Relaxed surfaces of Mn3Pt (P63/mmc)

Miller indices refer to the conventional cell with roughly a = 5.5 Å, c = 4.4 Å. A slab's termination, or an adsorbate's site, needn't be the most stable one. Unless it was free, the lattice is the bulk crystal's, which may come from another functional.

A (10-10) slab (18 Mn and 6 Pt atoms, net moment 23.4 μB), relaxed in r2SCAN:
24
Lattice="4.4999 0 0 0 5.4683 0 0 0 26.9617" pbc="T T F"
Mn 1.125 5.456 7.021
Pt 1.125 2.737 7.276
Mn 3.375 1.321 7.903
Mn 3.375 3.996 7.897
Mn 1.125 1.399 9.501
Mn 1.125 4.116 9.523
Pt 3.375 2.711 10.321
Mn 3.375 5.44 10.339
Pt 1.125 0.012 11.883
Mn 1.125 2.751 11.86
Mn 3.375 1.305 12.711
Mn 3.375 4.09 12.687
Mn 1.125 1.361 14.275
Mn 1.125 4.146 14.25
Mn 3.375 2.7 15.101
Pt 3.375 5.439 15.079
Mn 1.125 0.012 16.622
Pt 1.125 2.741 16.64
Mn 3.375 1.335 17.439
Mn 3.375 4.052 17.461
Mn 1.125 1.456 19.065
Mn 1.125 4.131 19.059
Pt 3.375 2.715 19.686
Mn 3.375 5.464 19.94

A (20-21) slab (30 Mn and 10 Pt atoms, net moment 40.1 μB), relaxed in r2SCAN:
40
Lattice="5.4683 0 0 -2.7426 10.1674 0 0 0 23.0048" pbc="T T F"
Mn 2.761 0.363 7.021
Mn -1.247 5.609 7.101
Mn 1.491 5.701 7.217
Mn 2.781 8.122 7.237
Pt 0.055 0.606 7.302
Mn 1.353 2.895 7.393
Mn 4.069 2.81 7.488
Pt 0.026 7.917 7.546
Mn 2.78 4.436 9.233
Pt 0.032 4.462 9.171
Mn 1.368 9.558 9.23
Mn -1.317 9.549 9.262
Mn -1.383 6.827 9.547
Pt 2.701 1.735 9.572
Mn -0.019 1.796 9.595
Mn 1.352 6.864 9.576
Mn 1.437 3.358 11.341
Mn 4.114 3.369 11.297
Pt 0.004 8.431 11.349
Mn 2.754 8.431 11.39
Mn -0.029 5.72 11.614
Mn 1.354 0.614 11.708
Mn 4.031 0.625 11.663
Pt 2.722 5.72 11.655
Mn 0.019 2.187 13.41
Pt 2.768 2.248 13.433
Mn 1.374 7.287 13.429
Mn -1.36 7.323 13.458
Mn 4.042 4.601 13.742
Mn 1.358 4.593 13.774
Mn -0.054 9.715 13.772
Pt 2.694 9.689 13.834
Mn 1.399 1.173 15.516
Pt 2.699 6.234 15.459
Mn 4.115 1.088 15.611
Pt -0.055 3.377 15.702
Mn -0.056 6.029 15.768
Mn 1.235 8.45 15.787
Mn -1.496 8.542 15.903
Mn 2.708 3.62 15.984

A (10-13) slab (48 Mn and 16 Pt atoms, net moment 62.2 μB), relaxed in r2SCAN:
64
Lattice="5.4683 0 0 -2.7595 14.8886 0 0 0 25.9769" pbc="T T F"
Mn -0.006 0.733 7.143
Pt 2.786 0.383 7.309
Mn 1.379 13.117 7.815
Mn -1.412 13.164 7.88
Mn 4.226 4.974 8.161
Mn 1.458 4.952 8.264
Mn -0.061 10.896 8.539
Mn 2.779 2.64 8.654
Pt 2.693 10.907 8.66
Pt 0.051 2.711 8.863
Mn -1.405 8.605 9.225
Mn 1.356 8.62 9.266
Mn 1.439 0.421 9.563
Mn 4.143 0.419 9.562
Pt -0.03 6.418 9.968
Mn 2.712 6.421 10.036
Pt 0.03 13.026 10.253
Mn 2.775 13.021 10.283
Mn 1.346 4.118 10.738
Mn 4.092 4.103 10.696
Mn -1.372 10.777 10.963
Mn 1.403 10.774 10.98
Pt 2.726 1.864 11.422
Mn -0.031 1.884 11.451
Mn 0.016 8.514 11.683
Pt 2.745 8.531 11.684
Mn -1.384 14.469 12.148
Mn 1.293 14.49 12.161
Mn 1.358 6.294 12.379
Mn 4.153 6.265 12.396
Mn -0.06 12.248 12.862
Pt 2.695 12.223 12.875
Pt 0.014 4.026 13.102
Mn 2.769 4 13.115
Mn -1.444 9.983 13.581
Mn 1.35 9.954 13.597
Mn 1.416 1.759 13.816
Mn 4.092 1.78 13.829
Pt -0.036 7.718 14.293
Mn 2.692 7.735 14.294
Mn 2.74 14.364 14.526
Pt -0.017 14.385 14.555
Mn 1.305 5.474 14.997
Mn 4.081 5.471 15.014
Mn 1.363 12.13 15.239
Mn -1.383 12.146 15.281
Mn -0.066 3.228 15.693
Pt 2.679 3.222 15.724
Mn -0.003 9.828 15.941
Pt 2.739 9.83 16.009
Mn 1.326 0.941 16.415
Mn 4.029 0.939 16.414
Mn 1.353 7.629 16.711
Mn -1.355 7.644 16.752
Pt 2.658 13.538 17.113
Pt 0.015 5.342 17.317
Mn -0.07 13.609 17.323
Mn 2.77 5.353 17.438
Mn 1.25 11.297 17.713
Mn -1.518 11.275 17.815
Mn 4.12 3.084 18.097
Mn 1.33 3.132 18.162
Pt 2.682 0.977 18.668
Mn 0.006 0.627 18.834

A (30-31) slab (42 Mn and 14 Pt atoms, net moment 56.5 μB), relaxed in r2SCAN:
56
Lattice="5.4683 0 0 -2.7426 14.3046 0 0 0 24.0158" pbc="T T F"
Mn 2.793 11.743 7.007
Mn -1.229 9.273 7.125
Mn 1.503 9.376 7.234
Pt 0.02 11.615 7.253
Mn 2.744 4.094 7.825
Mn 1.346 6.641 7.819
Mn 4.064 6.577 7.92
Pt 0.038 4.365 8.07
Mn 0.006 1.727 8.41
Mn -1.256 13.574 8.603
Mn 1.419 13.559 8.589
Pt 2.745 1.604 8.736
Pt 0.041 8.461 9.34
Mn 2.788 8.453 9.401
Mn -1.367 10.875 9.371
Mn 1.353 10.911 9.38
Pt 2.696 5.831 10.141
Mn 1.411 3.448 10.187
Mn 4.097 3.463 10.16
Mn -0.024 5.891 10.157
Mn 1.342 0.812 10.89
Mn 4.072 0.822 10.862
Pt 0.029 12.743 10.88
Mn 2.771 12.727 10.922
Mn -1.348 7.711 11.602
Mn 1.444 7.696 11.646
Mn -0.01 10.089 11.572
Pt 2.727 10.087 11.599
Mn 0.01 2.651 12.444
Pt 2.741 2.653 12.417
Mn 1.348 5.03 12.413
Mn 4.025 5.044 12.37
Mn 2.697 0.013 13.094
Mn -1.342 11.929 13.126
Pt 2.697 14.301 13.136
Mn 1.396 11.919 13.154
Mn -1.411 9.292 13.829
Mn 0.024 6.849 13.859
Pt 2.773 6.909 13.875
Mn 1.371 9.278 13.856
Mn 4.115 1.829 14.636
Mn 1.367 1.865 14.644
Mn 2.681 4.287 14.615
Pt -0.041 4.279 14.676
Pt 2.724 11.136 15.28
Mn -1.487 13.471 15.413
Mn 1.307 13.486 15.427
Mn -0.006 11.013 15.606
Pt -0.038 8.375 15.946
Mn 1.404 6.163 16.096
Mn 4.123 6.099 16.197
Mn 2.724 8.646 16.191
Pt -0.02 1.125 16.762
Mn 3.965 3.364 16.782
Mn 1.229 3.467 16.891
Mn 2.676 0.997 17.009

A (10-12) slab (36 Mn and 12 Pt atoms, net moment 46.7 μB), relaxed in r2SCAN:
48
Lattice="5.4683 0 0 -0.0169 10.4771 0 0 0 25.8224" pbc="T T F"
Mn 0.011 0.226 7.112
Pt 2.787 10.381 7.315
Mn 4.242 4.567 7.554
Mn 1.474 4.559 7.654
Mn 1.37 8.348 8.15
Mn 4.144 8.295 8.09
Mn 2.789 2.318 8.352
Pt 0.06 2.417 8.55
Pt -0.01 6.238 9.149
Mn 2.726 6.267 9.207
Mn 1.444 0.242 9.546
Mn 4.148 0.24 9.547
Mn 4.099 4.046 10.177
Mn 1.352 4.067 10.217
Mn 0.039 8.556 10.561
Pt 2.768 8.578 10.551
Pt 2.725 1.926 11.194
Mn 5.437 1.952 11.222
Mn 1.369 6.444 11.541
Mn 4.163 6.421 11.572
Mn 1.353 10.248 12.234
Mn 4.034 10.266 12.239
Pt 0.015 4.293 12.576
Mn 2.772 4.27 12.589
Mn 2.679 8.14 13.233
Pt 5.436 8.117 13.247
Mn 1.417 2.144 13.583
Mn 4.098 2.162 13.588
Mn 1.288 5.989 14.25
Mn 4.082 5.966 14.281
Pt 2.744 0.007 14.628
Mn 0.014 10.458 14.6
Pt 2.684 3.832 15.272
Mn 5.412 3.853 15.261
Mn 4.099 8.342 15.605
Mn 1.353 8.364 15.646
Mn 1.321 1.692 16.275
Mn 4.025 1.69 16.276
Mn 2.725 6.143 16.615
Pt -0.007 6.172 16.673
Pt 5.391 9.992 17.272
Mn 2.663 10.091 17.471
Mn 1.308 4.114 17.732
Mn 4.081 4.061 17.672
Mn 3.977 7.851 18.168
Mn 1.209 7.842 18.269
Pt 2.664 2.029 18.508
Mn 5.458 1.707 18.711
